Relaxed surfaces of SrLi2Br4 (Pnma)

Miller indices refer to the conventional cell with roughly a = 12.3 Å, b = 4.1 Å, c = 14.1 Å. A slab's termination, or an adsorbate's site, needn't be the most stable one. Unless it was free, the lattice is the bulk crystal's, which may come from another functional.

A (001) slab (16 Br, 8 Li and 4 Sr atoms), relaxed in r2SCAN:
28
Lattice="4.1276 0 0 0 12.3236 0 0 0 28.5397" pbc="T T F"
Br 3.096 10.895 7.726
Br 3.096 7.145 8.097
Li 1.032 5.632 8.87
Li 3.096 0.706 9.05
Sr 1.032 9.295 9.324
Br 3.096 3.47 9.603
Br 1.032 0.329 10.369
Br 1.032 6.447 11.21
Br 3.096 9.684 11.736
Sr 1.032 3.185 11.98
Li 3.096 7.105 12.724
Li 1.032 11.48 12.691
Br 3.096 1.155 13.277
Br 3.096 4.66 13.795
Br 1.032 7.663 14.745
Br 1.032 11.168 15.263
Li 3.096 0.844 15.849
Li 1.032 5.219 15.815
Sr 3.096 9.138 16.56
Br 1.032 2.64 16.804
Br 3.096 5.876 17.33
Br 3.096 11.994 18.171
Br 1.032 8.854 18.936
Sr 3.096 3.028 19.216
Li 1.032 11.617 19.49
Li 3.096 6.691 19.67
Br 1.032 5.178 20.442
Br 1.032 1.429 20.813

A (100) slab (16 Br, 8 Li and 4 Sr atoms), relaxed in r2SCAN:
28
Lattice="4.1276 0 0 0 14.1132 0 0 0 27.1167" pbc="T T F"
Br 1.032 2.678 7.701
Br 3.096 5.997 8.302
Li 3.096 1.429 8.353
Br 1.032 13.145 8.651
Li 3.096 7.925 9.742
Sr 1.032 4.576 10.037
Br 1.032 9.445 9.991
Sr 3.096 11.886 10.467
Br 3.096 2.36 10.999
Br 3.096 6.51 11.893
Br 1.032 13.158 12.397
Li 1.032 1.646 12.746
Li 1.032 8.632 12.784
Br 3.096 10.128 13.177
Br 1.032 3.985 13.939
Li 3.096 5.481 14.333
Li 3.096 12.467 14.37
Br 3.096 0.955 14.72
Br 1.032 7.603 15.224
Br 1.032 11.753 16.118
Sr 1.032 2.227 16.65
Br 3.096 4.668 17.125
Sr 3.096 9.538 17.079
Li 1.032 6.188 17.375
Br 3.096 0.968 18.466
Br 1.032 8.116 18.815
Li 1.032 12.684 18.764
Br 3.096 11.435 19.415

A (101) slab (32 Br, 16 Li and 8 Sr atoms), relaxed in r2SCAN with the first 36 atoms held:
56
Lattice="4.1276 0 0 0 18.7364 0 0 0 36.0874" pbc="T T F"
Sr 3.096 6.816 12.518
Li 3.096 2.921 12.902
Br 3.096 16.436 13.028
Br 1.032 9.125 13.21
Br 3.096 12.137 13.595
Br 1.032 4.825 13.776
Li 1.032 18.341 13.902
Sr 1.032 14.445 14.287
Br 3.096 1.251 14.921
Li 3.096 9.912 14.978
Br 3.096 7.441 15.785
Br 1.032 17.208 16.242
Li 1.032 5.887 16.337
Br 3.096 14.059 16.589
Br 1.032 10.521 16.983
Br 3.096 3.958 17.229
Sr 1.032 1.625 17.301
Li 3.096 16.452 17.707
Li 1.032 12.915 18.38
Sr 3.096 9.006 18.786
Br 1.032 6.673 18.858
Br 3.096 0.109 19.105
Br 1.032 15.308 19.499
Li 3.096 4.744 19.75
Br 3.096 12.159 19.845
Br 1.032 3.19 20.303
Li 1.032 0.719 21.109
Br 1.032 9.38 21.167
Sr 3.096 14.922 21.801
Li 3.096 11.026 22.185
Br 3.096 5.806 22.311
Br 1.032 17.23 22.492
Br 3.096 1.506 22.878
Br 1.032 12.931 23.059
Li 1.032 7.71 23.185
Sr 1.032 3.815 23.569
Br 1.032 2.33 7.918
Br 1.032 17.173 9.34
Li 1.032 4.56 9.398
Sr 3.096 0.824 9.54
Br 1.032 7.036 10.238
Li 3.096 15.494 10.537
Br 3.096 3.971 10.661
Br 1.032 13.813 11.037
Br 1.032 1.155 11.9
Li 1.032 11.518 12.097
Li 3.096 17.849 23.99
Br 3.096 9.476 24.188
Br 3.096 15.555 25.051
Br 1.032 6.66 25.426
Li 1.032 13.873 25.551
Br 3.096 3.595 25.85
Sr 1.032 9.807 26.548
Li 3.096 6.07 26.689
Br 3.096 12.194 26.747
Br 3.096 8.301 28.169

A (111) slab (48 Br, 24 Li and 12 Sr atoms), relaxed in r2SCAN with the first 36 atoms held:
84
Lattice="12.9965 0 0 1.3109 14.6458 0 0 0 26.7649" pbc="T T F"
Br 9.565 1.649 11.145
Li 2.316 2.767 11.194
Br 9.869 9.505 11.171
Br 1.351 5.159 11.522
Br 2.582 11.579 11.472
Br 6.053 0.443 11.848
Br 7.06 7.233 11.823
Li 1.617 13.97 11.799
Br 13.207 8.704 12.109
Li 9.655 13.856 12.303
Br 12.903 1.852 12.361
Br 10.626 5.536 12.592
Li 7.46 9.688 12.643
Sr 4.471 5.645 12.741
Sr 5.305 12.952 12.799
Br 12.146 12.781 12.871
Li 2.501 9.527 13.133
Br 7.194 3.785 13.172
Li 13.117 6.165 13.632
Br 8.425 11.907 13.593
Br 3.472 2.91 13.894
Sr 10.313 2.739 13.966
Sr 11.148 10.046 14.024
Li 8.158 6.003 14.122
Br 4.992 10.156 14.173
Br 2.716 13.84 14.404
Li 5.963 1.835 14.462
Br 2.412 6.988 14.656
Br 8.254 0.603 14.916
Br 8.558 8.459 14.942
Li 1.005 1.721 14.966
Br 1.271 10.533 15.243
Br 13.036 4.113 15.293
Br 5.749 6.187 15.594
Li 13.303 12.925 15.571
Br 6.053 14.043 15.62
Br 4.168 13.131 7.492
Br 8.049 8.51 7.957
Br 7.303 1.43 8.087
Br 1.327 9.821 8.295
Li 1.248 0.234 8.526
Br 0.955 2.698 8.56
Br 12.047 6.689 8.795
Li 9.434 0.278 8.987
Li 3.304 11.223 9.015
Sr 6.622 14.086 9.047
Sr 6.156 6.486 9.088
Br 8.718 4.845 9.209
Br 13.286 13.929 9.223
Li 8.367 10.47 9.435
Br 9.649 12.684 9.407
Li 9.757 7.27 9.539
Li 1.195 7.589 9.846
Br 4.862 3.942 10.141
Sr 11.774 3.994 10.156
Sr 12.515 11.161 10.224
Br 6.169 11.27 10.331
Li 7.323 2.862 10.43
Br 3.751 7.773 10.439
Br 2.739 0.247 10.719
Br 11.569 0.799 16.046
Br 11.867 7.918 16.326
Li 8.296 12.83 16.334
Br 9.45 4.422 16.434
Sr 3.104 4.531 16.541
Sr 3.844 11.698 16.609
Br 10.757 11.75 16.624
Li 1.426 8.102 16.919
Li 5.862 8.421 17.226
Li 7.251 5.222 17.33
Br 5.969 3.007 17.358
Br 2.333 1.763 17.542
Br 6.9 10.846 17.556
Sr 8.996 1.606 17.718
Li 12.314 4.469 17.75
Sr 9.462 9.206 17.677
Li 4.874 0.768 17.778
Br 3.571 9.002 17.97
Li 13.059 0.812 18.239
Br 1.667 12.994 18.205
Br 1.295 5.87 18.47
Br 8.315 14.262 18.678
Br 7.57 7.182 18.808
Br 11.45 2.561 19.273
